Relaxed structures: Pm-3m LaZn(100) on Fm-3m Rh(100)

1 cell of LaZn(100) on 2 of Rh(100), with [001] along [001]; the film is strained by +1.6% and +1.6% in the plane and −2.1% along its normal. The learned potential PET-MAD placed the film on the substrate, for up to three pairs of terminations. DFT then relaxed up to 6 Å on each side of the interface, with the rest of the substrate held and the rest of the film rigid, and the same atoms of each slab alone.

The interface (4 La, 14 Rh and 4 Zn atoms), relaxed in r2SCAN+rVV10:
22
Lattice="2.6831 2.6831 0 -2.6831 2.6831 0 0 0 38.4" pbc="T T F"
Rh -2.678 2.68 6.797
Rh 0.005 2.68 6.797
Rh -1.34 1.339 8.605
Rh -1.34 4.022 8.605
Rh -2.683 2.683 10.498
Rh 0.001 2.683 10.498
Rh -1.342 1.342 12.393
Rh 1.342 1.342 12.393
Rh 0 0 14.286
Rh 0 2.683 14.286
Rh -1.342 1.342 16.174
Rh 1.341 1.341 16.171
Rh 0 2.683 18.036
Rh 2.683 2.683 18.036
Zn -1.342 1.341 19.661
La 1.341 1.341 20.815
Zn 1.34 4.023 22.622
La -1.342 4.022 24.637
Zn 1.341 4.022 26.466
La -1.345 4.018 28.216
Zn 1.344 4.018 30.076
La -1.339 4.015 31.679

The strained slab of Pm-3m LaZn(100) alone (4 La and 4 Zn atoms), relaxed in r2SCAN+rVV10:
8
Lattice="2.6831 2.6831 0 -2.6831 2.6831 0 0 0 25.6" pbc="T T F"
Zn 1.343 4.014 6.415
La -1.34 4.014 8.163
Zn 1.342 4.016 9.959
La -1.343 4.017 11.918
Zn 1.34 4.017 13.747
La -1.347 4.012 15.496
Zn 1.342 4.013 17.357
La -1.341 4.01 18.96

The interface (4 La, 14 Rh and 4 Zn atoms), relaxed in r2SCAN+rVV10:
22
Lattice="2.6831 2.6831 0 -2.6831 2.6831 0 0 0 40.32" pbc="T T F"
Rh -2.678 2.68 7.141
Rh 0.005 2.68 7.141
Rh -1.34 1.339 8.949
Rh -1.34 4.022 8.949
Rh -2.683 2.683 10.842
Rh 0.001 2.683 10.842
Rh -1.342 1.342 12.736
Rh 1.342 1.342 12.736
Rh -0.001 2.688 14.63
Rh -0.002 5.362 14.63
Rh 1.331 1.342 16.483
Rh 1.337 4.024 16.507
Rh 0.001 2.731 18.406
Rh 0.001 5.319 18.406
La 0.564 1.338 20.524
Zn 0.554 4.021 22.591
La 0.589 1.34 24.339
Zn 0.583 4.021 26.193
La 0.583 1.338 28.022
Zn 0.591 4.024 29.846
La 0.586 1.331 31.676
Zn 0.59 4.014 33.275

The strained slab of Pm-3m LaZn(100) alone (4 La and 4 Zn atoms), relaxed in r2SCAN+rVV10:
8
Lattice="2.6831 2.6831 0 -2.6831 2.6831 0 0 0 25.6" pbc="T T F"
La 0.586 1.343 6.459
Zn 0.586 4.026 8.014
La 0.586 1.343 9.985
Zn 0.586 4.027 11.864
La 0.586 1.343 13.693
Zn 0.594 4.03 15.517
La 0.589 1.337 17.347
Zn 0.593 4.02 18.946
